Relaxed surfaces of Cu2GaBSe4 (I-4)

Miller indices refer to the conventional cell with roughly a = 5.5 Å, c = 10.5 Å. A slab's termination, or an adsorbate's site, needn't be the most stable one. Unless it was free, the lattice is the bulk crystal's, which may come from another functional.

A (110) slab (3 B, 6 Cu, 3 Ga and 12 Se atoms), relaxed in r2SCAN with the first 8 atoms held:
24
Lattice="6.4863 0 0 -1.9345 6.1911 0 0 0 23.9727" pbc="T T F"
Se 4.579 3.819 10.912
Cu 0 0 11.113
Ga 2.276 3.096 11.113
Se 2.272 0.682 11.314
B 3.243 0 13.034
Se 5.218 0.683 13.008
Cu -0.967 3.096 13.034
Se 1.246 4.103 13.061
Se 2.346 0.685 6.721
Se 4.634 3.734 7.473
Cu 2.5 2.712 7.793
Ga -1.414 6.071 7.854
Cu 2.987 0.135 8.986
Se 5.376 0.976 9.212
B 5.521 3.057 9.192
Se 0.992 3.805 9.183
Se 2.282 0.762 14.711
Ga 4.564 6.133 14.96
Cu 2.118 3.179 15.138
Se 4.51 3.712 15.161
B -0.608 2.905 16.383
Cu 1.616 5.841 16.375
Se 5.558 0.966 16.939
Se 0.972 3.71 17.175

A (110) slab (6 B, 12 Cu, 6 Ga and 24 Se atoms), relaxed in r2SCAN:
48
Lattice="7.6842 0 0 0 10.4518 0 0 0 25.6663" pbc="T T F"
Se 2.391 8.802 7.163
Se 5.756 3.884 7.341
Cu 0.886 10.312 7.737
Ga 0.112 4.319 8.49
Se 0.327 6.754 8.705
Se 3.783 1.569 8.763
B 5.153 2.956 8.945
Se 3.757 6.499 8.891
B 2.182 7.849 8.896
Se 7.474 1.352 8.962
Cu 1.759 2.686 9.297
Cu 5.875 7.439 9.435
Cu 3.777 0.197 10.719
Cu 7.407 5.487 10.694
Se 2.1 8.957 10.709
Se 5.713 3.78 10.772
Ga 0.197 10.42 10.884
Ga 3.882 5.366 10.968
Se 5.761 9.159 11.071
Se 1.838 4.058 11.25
Se 3.607 1.512 12.728
Se 7.422 6.698 12.788
Cu 1.902 7.785 12.794
B 5.757 7.97 12.797
Se 0.263 1.472 12.878
Cu 5.783 2.559 12.873
B 1.927 2.744 12.87
Se 4.078 6.738 12.939
Se 5.846 9.284 14.417
Se 1.924 3.933 14.596
Ga 3.803 0.14 14.699
Ga 7.488 5.194 14.782
Cu 3.907 5.423 14.947
Se 1.971 9.006 14.895
Cu 0.277 0.261 14.972
Se 5.584 3.731 14.958
Cu 1.809 2.213 16.231
Cu 5.925 7.911 16.369
Se 0.21 6.578 16.705
B 2.531 8.182 16.721
Se 3.928 1.273 16.776
B 5.503 2.623 16.77
Se 3.901 6.795 16.903
Se 7.357 1.528 16.961
Ga 7.572 9.544 17.176
Cu 6.799 5.086 17.929
Se 1.928 9.11 18.325
Se 5.293 3.576 18.503

A (101) slab (3 B, 6 Cu, 3 Ga and 12 Se atoms), relaxed in r2SCAN with the first 8 atoms held:
24
Lattice="5.4336 0 0 -2.7168 5.8899 0 0 0 27.9461" pbc="T T F"
Cu 2.717 3.384 11.891
Se 4.199 1.565 12.296
Cu 0 5.702 13.096
Se 1.519 3.966 13.864
Ga 0 2.13 14.302
Se 1.235 0.164 14.991
B 2.717 4.449 15.507
Se 3.914 2.827 16.055
Se -0.933 3.886 7.216
Cu 2.845 5.194 7.878
Cu 2.992 2.676 8.608
Se 4.175 0.586 9.089
Ga -0.135 4.587 9.364
Se 1.2 2.686 10.168
B 0.009 1.036 10.707
Se -1.506 5.328 11.248
Cu 2.714 0.864 16.713
Se 1.515 4.961 17.123
Cu -0.019 3.267 17.919
Se 1.438 1.462 18.639
Ga 2.771 5.36 19.174
B 3.066 1.718 19.723
Se -1.406 3.442 19.939
Se 3.825 0.217 20.729

A (102) slab (6 B, 12 Cu, 6 Ga and 24 Se atoms), relaxed in r2SCAN with the first 16 atoms held:
48
Lattice="5.4336 0 0 0 15.0776 0 0 0 23.9265" pbc="T T F"
Se 1.482 5.393 10.837
Cu 0 3.476 11.035
Cu 0 7.245 11.035
Se 1.198 9.302 11.035
B 0 11.015 11.035
Ga 0 14.784 11.035
Se 1.235 12.7 11.059
Se 1.519 1.585 11.207
Se 4.199 10.974 12.72
B 2.717 1.518 12.918
Se 3.952 3.203 12.943
Ga 2.717 5.287 12.918
Cu 2.717 9.056 12.918
Cu 2.717 12.826 12.918
Se 3.914 14.883 12.919
Se 4.236 7.166 13.09
Se 1.528 9.263 6.931
Se 1.338 13.35 7.034
Se 1.213 1.467 7.066
Se 1.66 5.432 7.418
Cu 0.588 11.255 7.717
Cu 0.359 7.416 7.768
B 0.391 14.859 7.76
Ga 0.426 3.504 8.009
Cu 2.616 1.658 9.031
Ga 2.594 9.236 9.015
Cu 2.602 12.827 9.05
Se 4.206 14.865 8.953
Se 3.86 3.675 9.229
B 2.747 5.492 9.164
Se 3.936 7.157 9.186
Se 4.248 11.066 9.302
Se 1.484 1.576 14.598
Se 1.175 5.327 14.816
Se 1.263 8.756 14.804
Ga 0.008 10.769 14.798
B 5.411 7.072 14.869
Se 1.442 12.813 14.937
Cu 5.402 14.806 14.858
Cu 5.07 3.408 15.05
B 3.038 12.75 16.068
Ga 3.266 1.459 16.176
Cu 3.127 5.141 16.205
Cu 3.134 8.957 16.151
Se 4.431 7.079 16.615
Se 3.931 11.093 16.7
Se 3.995 14.325 16.818
Se 4.159 3.275 17.234

A (121) slab (5 B, 10 Cu, 5 Ga and 20 Se atoms), relaxed in r2SCAN with the first 14 atoms held:
40
Lattice="6.4863 0 0 0.3413 10.05 0 0 0 25.6679" pbc="T T F"
Se 2.28 7.952 10.695
B 3.243 2.203 11.212
Se 1.268 1.582 11.497
Ga 2.276 5.798 11.804
Se 6.459 5.206 12.266
Cu 1.309 9.393 12.395
Se 5.582 8.452 12.756
Cu 6.486 2.938 12.987
Se 4.215 2.231 13.062
B 5.519 6.532 13.579
Se 3.544 5.911 13.864
Ga 4.21 0.077 14.171
Se 2.249 9.535 14.633
Cu 3.243 3.672 14.762
Se 2.197 6.608 7.528
Ga 4.155 8.141 7.681
Se 1.073 9.704 7.902
Se 6.41 3.493 8.059
Cu 2.926 0.222 8.288
Cu 1.846 4.564 8.696
B 1.222 7.833 8.843
Se 5.815 7.081 9.152
Ga 0.131 1.549 9.338
Se 4.289 0.902 9.991
Cu 5.732 4.794 9.956
Se 3.379 4.119 10.395
Cu 4.574 8.574 10.547
Se 1.021 2.759 15.101
Se 6.594 6.558 15.355
Cu 2.462 7.312 15.528
B 1.009 0.855 16.012
Se 5.451 0.229 16.254
Ga 6.55 4.443 16.573
Cu 5.253 7.993 16.632
Se 4.221 3.908 17.011
Cu 3.778 1.612 17.206
B 2.982 5.371 17.699
Se 3.363 7.272 17.742
Se 1.766 0.783 17.837
Se 1.323 4.748 18.547
